Relaxed structures: Fm-3m SrO(100) on Pnma Sr3SiO(010)

4 cells of SrO(100) on 1 of Sr3SiO(010), with [01-1] along [100]; the film is strained by −2.2% and −2.4% in the plane and +1.5% along its normal. The learned potential PET-MAD placed the film on the substrate, for up to three pairs of terminations. DFT then relaxed up to 6 Å on each side of the interface, with the rest of the substrate held and the rest of the film rigid, and the same atoms of each slab alone.

The interface (38 O, 10 Si and 58 Sr atoms), relaxed in r2SCAN+rVV10:
106
Lattice="7.1072 0 0 0 7.1204 0 0 0 56" pbc="T T F"
O 3.628 3.911 6.62
Sr 5.492 5.003 6.82
Sr 2.027 5.37 6.872
Sr 3.47 2.804 8.661
Sr 7.014 0.597 8.932
Si 0.224 3.663 8.996
Si 3.832 6.901 8.964
Sr 5.518 5.107 11.089
Sr 1.991 5.497 11.076
O 0.019 0.048 11.404
O 3.568 3.507 11.471
Sr 5.12 1.578 11.748
Sr 1.601 1.992 11.753
Si 3.437 0.025 13.948
Si 6.99 3.535 13.948
Sr 3.598 3.958 13.948
Sr 0.044 6.723 13.948
Sr 5.154 1.602 16.172
Sr 1.6 1.958 16.172
O 0 0 16.462
O 3.554 3.56 16.462
Sr 5.507 5.162 16.752
Sr 1.954 5.519 16.752
Sr 7.063 0.398 18.976
Sr 3.509 3.163 18.976
Si 0.117 3.585 18.976
Si 3.671 7.096 18.976
Sr 5.507 5.162 21.2
Sr 1.954 5.519 21.2
O 0 0 21.49
O 3.554 3.56 21.49
Sr 5.154 1.602 21.78
Sr 1.6 1.958 21.78
Si 3.437 0.025 24.004
Si 6.99 3.535 24.004
Sr 3.598 3.958 24.004
Sr 0.044 6.723 24.004
Sr 5.144 1.603 26.17
Sr 1.62 1.971 26.168
O 0.008 0.051 26.549
O 3.561 3.517 26.483
Sr 5.486 5.142 26.84
Sr 1.964 5.48 26.857
Sr 7.054 0.617 28.97
Si 0.177 3.669 28.958
Si 3.763 6.92 28.989
Sr 3.508 2.836 29.173
Sr 5.426 5.109 31.035
Sr 1.969 5.289 31.044
O 3.63 3.793 31.297
Sr 3.69 3.448 33.642
O 5.527 5.332 33.574
O 1.88 5.36 33.59
Sr 3.713 0.055 33.705
Sr 0.159 3.442 33.733
Sr 0.143 0.03 33.842
O 1.913 1.725 33.954
O 5.495 1.744 33.953
O 0.154 3.553 36.304
Sr 1.938 5.307 36.31
Sr 5.471 5.301 36.309
O 0.147 7.072 36.345
O 3.709 7.07 36.3
Sr 1.941 1.761 36.381
Sr 5.467 1.765 36.38
O 3.701 3.56 36.385
O 1.928 1.754 38.948
O 5.482 1.754 38.948
Sr 0.152 3.534 38.948
Sr 3.705 3.534 38.948
O 1.928 5.314 38.948
O 5.482 5.314 38.948
Sr 0.152 7.094 38.948
Sr 3.705 7.094 38.948
Sr 1.928 1.754 41.56
Sr 5.482 1.754 41.56
O 0.152 3.534 41.56
O 3.705 3.534 41.56
Sr 1.928 5.314 41.56
Sr 5.482 5.314 41.56
O 0.152 7.094 41.56
O 3.705 7.094 41.56
O 1.928 1.754 44.172
O 5.482 1.754 44.172
Sr 0.152 3.534 44.172
Sr 3.705 3.534 44.172
O 1.928 5.314 44.172
O 5.482 5.314 44.172
Sr 0.152 7.094 44.172
Sr 3.705 7.094 44.172
Sr 1.928 1.755 46.783
Sr 5.482 1.755 46.783
O 0.151 3.536 46.777
O 3.705 3.536 46.777
Sr 1.928 5.315 46.783
Sr 5.482 5.315 46.783
O 0.151 7.096 46.777
O 3.705 7.096 46.777
O 1.928 1.751 49.29
O 5.482 1.751 49.29
O 1.928 5.311 49.29
O 5.482 5.311 49.29
Sr 0.152 3.534 49.375
Sr 3.706 3.534 49.375
Sr 0.152 7.094 49.375
Sr 3.706 7.094 49.375

The strained slab of Fm-3m SrO(100) alone (28 O and 28 Sr atoms), relaxed in r2SCAN+rVV10:
56
Lattice="7.1072 0 0 0 7.1204 0 0 0 28.8" pbc="T T F"
Sr 0.15 3.531 6.608
Sr 3.704 3.532 6.607
Sr 0.15 7.091 6.607
Sr 3.703 7.092 6.608
O 1.926 1.75 6.673
O 5.48 1.75 6.673
O 1.926 5.311 6.673
O 5.48 5.311 6.673
Sr 1.926 1.752 9.189
Sr 5.48 1.752 9.19
O 0.15 3.532 9.162
O 3.703 3.532 9.162
Sr 1.926 5.312 9.19
Sr 5.48 5.312 9.19
O 0.15 7.092 9.162
O 3.703 7.092 9.162
O 1.927 1.752 11.789
O 5.481 1.752 11.789
Sr 0.15 3.532 11.789
Sr 3.704 3.532 11.789
O 1.927 5.312 11.789
O 5.481 5.312 11.789
Sr 0.15 7.092 11.789
Sr 3.704 7.092 11.789
Sr 1.927 1.752 14.401
Sr 5.481 1.752 14.401
O 0.15 3.532 14.401
O 3.704 3.532 14.401
Sr 1.927 5.312 14.401
Sr 5.481 5.312 14.401
O 0.15 7.092 14.401
O 3.704 7.092 14.401
O 1.927 1.752 17.013
O 5.481 1.752 17.013
Sr 0.15 3.532 17.013
Sr 3.704 3.532 17.013
O 1.927 5.312 17.013
O 5.481 5.312 17.013
Sr 0.15 7.092 17.013
Sr 3.704 7.092 17.013
Sr 1.927 1.753 19.624
Sr 5.481 1.753 19.624
O 0.15 3.534 19.618
O 3.703 3.534 19.618
Sr 1.927 5.313 19.624
Sr 5.481 5.313 19.624
O 0.15 7.094 19.618
O 3.703 7.094 19.618
O 1.926 1.749 22.131
O 5.48 1.749 22.131
O 1.926 5.309 22.131
O 5.48 5.309 22.131
Sr 0.15 3.531 22.216
Sr 3.704 3.531 22.216
Sr 0.15 7.092 22.216
Sr 3.704 7.092 22.216
